Relaxed crystal structures

HgS (P3121), relaxed in r2SCAN+rVV10:
{"group": "P3_121", "cell": {"a": 4.161, "c": 9.533}, "sites": [["Hg", "3a", 0.7232, 0, "1/3"], ["S", "3b", 0.4924, 0, "5/6"]]}

Ca2HgSe3 (P-3m1), relaxed in r2SCAN+rVV10:
{"group": "P-3m1", "cell": {"a": 4.171, "c": 9.988}, "sites": [["Hg", "1a", 0, 0, 0], ["Ca", "2d", "1/3", "2/3", 0.6708], ["Se", "2d", "1/3", "2/3", 0.1588], ["Se", "1b", 0, 0, 0.5]]}

HgSe (Fm-3m), relaxed in r2SCAN+rVV10:
{"group": "Fm-3m", "cell": {"a": 5.702}, "sites": [["Hg", "4a", 0, 0, 0], ["Se", "4b", 0.5, 0.5, 0.5]]}

Tl2HgS2 (I4/mmm), relaxed in r2SCAN+rVV10:
{"group": "I4/mmm", "cell": {"a": 4.553, "c": 14.499}, "sites": [["Hg", "2a", 0, 0, 0], ["S", "4e", 0, 0, 0.1599], ["Tl", "4e", 0, 0, 0.3591]]}

HgB2S2 (P-3m1), relaxed in r2SCAN+rVV10:
{"group": "P-3m1", "cell": {"a": 3.068, "c": 9.947}, "sites": [["Hg", "1a", 0, 0, 0], ["B", "2c", 0, 0, 0.4146], ["S", "2d", "1/3", "2/3", 0.331]]}

HgB2Se2 (P-3m1), relaxed in r2SCAN+rVV10:
{"group": "P-3m1", "cell": {"a": 3.255, "c": 10.147}, "sites": [["Hg", "1a", 0, 0, 0], ["B", "2c", 0, 0, 0.4171], ["Se", "2d", "1/3", "2/3", 0.3264]]}

HgGa2Te2 (P-6m2), relaxed in r2SCAN:
{"group": "P-6m2", "cell": {"a": 4.071, "c": 11.484}, "sites": [["Hg", "1a", 0, 0, 0], ["Ga", "2g", 0, 0, 0.394], ["Te", "2h", "1/3", "2/3", 0.2837]]}

Ag2HgSnS4 (I-42m), relaxed in r2SCAN:
{"group": "I-42m", "cell": {"a": 5.756, "c": 11.94}, "sites": [["Sn", "2a", 0, 0, 0], ["Hg", "2b", 0, 0, 0.5], ["Ag", "4d", 0, 0.5, 0.25], ["S", "8i", 0.238, 0.238, 0.1222]]}

Tl2HgS2 (P-1), relaxed in r2SCAN+rVV10:
{"group": "P-1", "cell": {"a": 5.513, "b": 4.126, "c": 8.025, "alpha": 60.44, "beta": 63.96, "gamma": 83.79}, "sites": [["Hg", "1a", 0, 0, 0], ["S", "2i", 0.0848, 1.0647, 0.2443], ["Tl", "2i", 0.3933, 0.436, 0.3374]]}

Tl2HgS2 (P-1), relaxed in r2SCAN:
{"group": "P-1", "cell": {"a": 6.003, "b": 3.967, "c": 7.796, "alpha": 69.77, "beta": 58.23, "gamma": 83.48}, "sites": [["Hg", "1a", 0, 0, 0], ["S", "2i", -0.0047, 0.092, 0.2825], ["Tl", "2i", 0.3593, 0.5149, 0.328]]}

Tl2HgS2 (P-1), relaxed in r2SCAN+rVV10:
{"group": "P-1", "cell": {"a": 5.962, "b": 3.902, "c": 7.74, "alpha": 69.79, "beta": 55.61, "gamma": 81.86}, "sites": [["Hg", "1a", 0, 0, 0], ["S", "2i", 0.0008, 0.1059, 0.2795], ["Tl", "2i", 0.3709, 0.5166, 0.3252]]}

Tl2HgS2 (P-1), relaxed in r2SCAN+rVV10:
{"group": "P-1", "cell": {"a": 6.626, "b": 6.894, "c": 6.952, "alpha": 71.71, "beta": 70.73, "gamma": 70.69}, "sites": [["Tl", "2i", 0.1852, 0.2397, 0.0393], ["Tl", "2i", 0.2602, 0.8732, 0.5572], ["Hg", "2i", 0.2699, 0.5596, 0.2789], ["S", "2i", 0.2593, 0.2895, 0.588], ["S", "2i", 0.3362, 0.8182, 0.9683]]}

Tl2HgS2 (P-1), relaxed in r2SCAN:
{"group": "P-1", "cell": {"a": 6.77, "b": 7.097, "c": 7.035, "alpha": 70.72, "beta": 71.05, "gamma": 70.34}, "sites": [["Tl", "2i", 0.1937, 0.2375, 0.0294], ["Tl", "2i", 0.2599, 0.8726, 0.5684], ["Hg", "2i", 0.2735, 0.5578, 0.2813], ["S", "2i", 0.2657, 0.2829, 0.5807], ["S", "2i", 0.3368, 0.818, 0.9779]]}
